Relaxed surfaces of LiBiO3 (R-3)

Miller indices refer to the conventional cell with roughly a = 5.5 Å, c = 14.5 Å. A slab's termination, or an adsorbate's site, needn't be the most stable one. Unless it was free, the lattice is the bulk crystal's, which may come from another functional.

A (0001) slab (6 Bi, 6 Li and 18 O atoms), relaxed in r2SCAN:
30
Lattice="5.4574 0 0 -2.7287 4.7263 0 0 0 27.9477" pbc="T T F"
Li 0 0 7.651
O 1.915 0.048 7.993
O 4.459 1.635 7.993
O 1.812 3.044 7.993
Bi 0 3.151 9.019
Bi 2.729 1.575 9.233
O 0.925 1.729 10.303
O -1.694 3.061 10.303
O 0.769 4.663 10.303
Li 0 0 11.095
Li 0 3.151 12.114
O 1.649 0.051 12.818
O 4.589 1.402 12.818
O 1.949 3.273 12.818
Bi 2.729 1.575 13.741
Bi 0 0 14.207
O 3.598 0.173 15.13
O 1.08 1.524 15.13
O 3.509 3.029 15.13
Li 0 3.151 15.834
Li 2.729 1.575 16.852
O -0.769 1.638 17.645
O 1.694 3.241 17.645
O -0.925 4.573 17.645
Bi 0 0 18.715
Bi 0 3.151 18.929
O 0.813 1.528 19.954
O -1.812 3.258 19.954
O 0.999 4.667 19.954
Li 2.729 1.575 20.297
